Relaxed structures: P63/mmc Tb(0001) on Fddd TiSi2(001)

7 cells of Tb(0001) on 4 of TiSi2(001), with [5-4-10] along [110]; the film is strained by −0.7% and −1.3% in the plane and +0.8% along its normal. The learned potential PET-MAD placed the film on the substrate, for up to three pairs of terminations. DFT then relaxed up to 6 Å on each side of the interface, with the rest of the substrate held and the rest of the film rigid, and the same atoms of each slab alone.

The interface (Si48Tb35Ti24), relaxed in r2SCAN+rVV10:
107
Lattice="9.513 0 0 4.7149 8.2623 0 0 0 38.4" pbc="T T F"
Si 2.381 1.488 6.943
Si 7.138 1.488 6.943
Si 4.732 2.642 6.945
Si 9.489 2.642 6.945
Ti 7.11 4.13 6.921
Ti 11.866 4.13 6.921
Si 4.739 5.619 6.943
Si 9.495 5.619 6.943
Si 7.09 6.773 6.945
Si 11.846 6.773 6.945
Ti 9.467 8.261 6.921
Ti 14.224 8.261 6.921
Ti 2.377 -0.001 9.024
Ti 7.134 -0.001 9.024
Ti 4.735 4.131 9.024
Ti 9.491 4.131 9.024
Si 4.777 1.376 9.052
Si 9.534 1.376 9.052
Si 2.334 2.752 9.05
Si 7.091 2.752 9.05
Si 7.135 5.507 9.052
Si 11.891 5.507 9.052
Si 4.692 6.883 9.05
Si 9.448 6.883 9.05
Si 1.158 0.661 11.156
Si 5.915 0.661 11.156
Ti 3.556 2.065 11.159
Ti 8.313 2.065 11.159
Si 5.951 3.47 11.156
Si 10.708 3.47 11.156
Si 3.515 4.792 11.156
Si 8.272 4.792 11.156
Ti 5.913 6.197 11.159
Ti 10.67 6.197 11.159
Si 8.309 7.601 11.156
Si 13.065 7.601 11.156
Si 3.495 0.687 13.247
Si 10.731 7.576 13.248
Si 8.292 0.663 13.299
Ti 5.945 2.056 13.268
Ti 10.668 2.074 13.281
Si 3.579 3.467 13.272
Si 8.331 3.47 13.331
Si 5.9 4.79 13.328
Si 10.646 4.794 13.271
Ti 3.555 6.188 13.28
Ti 8.28 6.205 13.268
Si 5.932 7.599 13.299
Ti 4.756 0.003 15.252
Si 2.397 1.44 15.409
Si 4.731 2.817 15.35
Ti 11.871 4.136 15.409
Si 9.497 5.446 15.352
Si 11.826 6.83 15.409
Si 7.075 6.857 15.445
Ti 9.512 0.004 15.457
Si 7.151 1.409 15.45
Si 9.453 2.683 15.473
Si 4.776 5.58 15.463
Ti 7.115 4.135 15.557
Si 4.758 1.388 17.263
Si 9.488 6.872 17.263
Ti 2.494 0.072 17.483
Ti 9.43 4.076 17.536
Ti 4.776 4.186 17.526
Ti 11.758 8.189 17.492
Si 2.494 2.799 17.633
Si 11.717 5.466 17.651
Si 4.628 6.944 17.705
Si 9.588 1.28 17.758
Si 6.879 2.527 17.868
Si 7.351 5.761 17.854
Tb 4.454 1.872 19.915
Tb 9.755 6.436 19.926
Tb 7.867 0.877 20.125
Tb 10.634 2.841 20.11
Tb 3.599 5.461 20.133
Tb 6.245 7.52 20.059
Tb 7.038 4.169 20.305
Tb 8.373 8.149 22.888
Tb 9.8 1.019 22.995
Tb 6.402 2.202 23.033
Tb 3.043 3.402 23.003
Tb 9.155 4.603 22.997
Tb 11.778 6.964 23.01
Tb 5.695 5.787 23.051
Tb 7.757 0.65 25.785
Tb 4.353 1.831 25.785
Tb 10.463 3.011 25.785
Tb 7.059 4.191 25.785
Tb 3.656 5.372 25.785
Tb 9.766 6.552 25.785
Tb 6.362 7.732 25.785
Tb 9.793 1.043 28.667
Tb 6.389 2.224 28.667
Tb 2.986 3.404 28.667
Tb 9.095 4.584 28.667
Tb 5.692 5.765 28.667
Tb 11.801 6.945 28.667
Tb 8.398 8.125 28.667
Tb 7.743 0.658 31.422
Tb 4.34 1.839 31.422
Tb 10.449 3.019 31.422
Tb 7.046 4.199 31.422
Tb 3.642 5.379 31.422
Tb 9.752 6.56 31.422
Tb 6.348 7.74 31.422

The strained slab of P63/mmc Tb(0001) alone (Tb35), relaxed in r2SCAN+rVV10:
35
Lattice="9.513 0 0 4.7149 8.2623 0 0 0 25.6" pbc="T T F"
Tb 7.774 0.643 7.164
Tb 4.372 1.822 7.163
Tb 10.483 3.004 7.164
Tb 7.079 4.184 7.167
Tb 3.675 5.365 7.166
Tb 9.784 6.543 7.161
Tb 6.381 7.723 7.161
Tb 9.82 1.043 9.922
Tb 6.417 2.222 9.924
Tb 3.013 3.402 9.924
Tb 9.124 4.584 9.925
Tb 5.721 5.765 9.925
Tb 11.829 6.943 9.925
Tb 8.427 8.124 9.924
Tb 7.776 0.653 12.802
Tb 4.373 1.833 12.802
Tb 10.483 3.014 12.802
Tb 7.079 4.194 12.802
Tb 3.676 5.374 12.802
Tb 9.785 6.554 12.802
Tb 6.382 7.735 12.802
Tb 9.812 1.046 15.683
Tb 6.409 2.226 15.683
Tb 3.005 3.407 15.683
Tb 9.115 4.587 15.683
Tb 5.712 5.767 15.683
Tb 11.821 6.948 15.683
Tb 8.418 8.128 15.683
Tb 7.763 0.661 18.439
Tb 4.359 1.841 18.439
Tb 10.469 3.022 18.439
Tb 7.066 4.202 18.439
Tb 3.662 5.382 18.439
Tb 9.772 6.563 18.439
Tb 6.368 7.743 18.439
